Relaxed point defects in Cu3Ge (Pmmn)

Each is one defect in a periodic cell, named by the atoms that it adds and removes. Nearby atoms may have rearranged, and its site needn't be the most stable one. Unless it was free, the lattice is the bulk crystal's, which may come from another functional.

Se in place of one Ge atom (Cu48Ge15Se), relaxed in r2SCAN:
64
Lattice="8.3457 -5.2371 0 8.3457 5.2371 0 0 5.2371 9.0547" pbc="T T T"
Cu 9.389 -3.991 0.745
Cu 5.216 1.309 0.741
Cu 13.562 1.309 0.741
Cu 9.389 1.372 0.745
Ge 5.193 -1.309 0.786
Se 9.389 -1.309 0.784
Ge 13.585 -1.309 0.786
Ge 9.389 3.928 0.783
Cu 7.263 -2.638 1.545
Cu 3.13 -0.013 1.531
Cu 7.263 0.02 1.545
Cu 11.515 0.02 1.545
Cu 3.17 2.599 1.545
Cu 7.302 2.632 1.531
Cu 11.476 2.632 1.531
Cu 7.302 5.224 1.531
Cu 9.389 -2.64 3.041
Cu 5.206 0.004 3.01
Cu 9.389 0.021 3.041
Cu 13.572 0.004 3.01
Cu 5.226 2.614 3.01
Cu 9.389 2.617 3.005
Cu 13.552 2.614 3.01
Cu 9.389 5.239 3.005
Ge 3.128 1.307 3.747
Ge 7.304 1.312 3.747
Ge 11.474 1.312 3.747
Ge 7.304 6.544 3.747
Cu 7.298 -1.309 3.783
Cu 3.134 3.928 3.783
Cu 7.3 3.928 3.789
Cu 11.478 3.928 3.789
Ge 9.389 -1.309 5.314
Cu 5.216 1.309 5.272
Cu 9.389 1.311 5.272
Cu 13.562 1.309 5.272
Ge 5.209 3.928 5.322
Ge 9.389 3.928 5.296
Ge 13.569 3.928 5.322
Cu 9.389 6.545 5.272
Cu 7.311 -0.004 6.05
Cu 3.121 2.623 6.05
Cu 7.292 2.627 6.049
Cu 11.486 2.627 6.049
Cu 3.121 5.233 6.05
Cu 7.292 5.229 6.049
Cu 11.486 5.229 6.049
Cu 7.311 7.86 6.05
Cu 9.389 -0.003 7.523
Cu 5.185 2.6 7.529
Cu 9.389 2.587 7.472
Cu 13.593 2.6 7.529
Cu 5.185 5.256 7.529
Cu 9.389 5.268 7.472
Cu 13.593 5.256 7.529
Cu 9.389 7.859 7.523
Ge 7.313 1.321 8.269
Cu 3.117 3.928 8.308
Cu 7.236 3.928 8.27
Cu 11.542 3.928 8.27
Ge 7.313 6.534 8.269
Ge 11.465 6.534 8.269
Ge 3.119 6.558 8.269
Cu 7.315 9.165 8.308

One Ge vacancy (Cu48Ge15), relaxed in r2SCAN:
63
Lattice="8.3457 -5.2371 0 8.3457 5.2371 0 0 5.2371 9.0547" pbc="T T T"
Cu 9.395 -3.885 0.743
Cu 5.22 1.31 0.742
Cu 9.393 1.263 0.739
Cu 13.566 1.31 0.741
Ge 5.234 -1.307 0.787
Ge 13.552 -1.307 0.787
Ge 9.393 3.931 0.789
Cu 7.336 -2.586 1.509
Cu 3.133 -0.004 1.527
Cu 7.335 -0.029 1.513
Cu 11.451 -0.03 1.514
Cu 7.31 2.625 1.522
Cu 11.477 2.624 1.523
Cu 3.104 2.651 1.511
Cu 7.309 5.235 1.525
Cu 9.393 -2.576 2.951
Cu 5.208 0.012 3.003
Cu 9.393 -0.04 2.956
Cu 13.579 0.012 3.002
Cu 5.233 2.609 2.999
Cu 9.393 2.576 2.98
Cu 13.554 2.608 2.999
Cu 9.393 5.278 2.985
Ge 3.119 1.326 3.728
Ge 7.321 1.296 3.728
Ge 11.466 1.296 3.728
Ge 7.322 6.564 3.728
Cu 7.313 -1.309 3.752
Cu 3.127 3.928 3.752
Cu 7.327 3.927 3.791
Cu 11.459 3.927 3.792
Ge 9.392 -1.306 5.318
Cu 5.22 1.313 5.268
Cu 9.394 1.321 5.273
Cu 13.566 1.313 5.267
Ge 5.209 3.93 5.321
Ge 9.392 3.93 5.341
Ge 13.577 3.931 5.321
Cu 9.392 6.543 5.272
Cu 7.324 -0.002 6.06
Cu 3.116 2.627 6.063
Cu 7.298 2.63 6.06
Cu 11.488 2.631 6.061
Cu 3.117 5.234 6.06
Cu 7.298 5.231 6.057
Cu 11.487 5.232 6.057
Cu 7.323 7.864 6.063
Cu 9.393 0.008 7.536
Cu 5.187 2.605 7.538
Cu 13.598 2.604 7.539
Cu 5.188 5.259 7.536
Cu 13.598 5.259 7.535
Cu 9.393 7.854 7.537
Cu 9.392 2.631 7.558
Cu 9.393 5.231 7.552
Ge 7.338 1.371 8.304
Cu 3.12 3.933 8.328
Cu 7.319 3.932 8.318
Cu 11.466 3.933 8.319
Ge 7.34 6.49 8.304
Ge 11.446 6.49 8.305
Ge 3.098 6.609 8.305
Cu 7.32 9.17 8.327
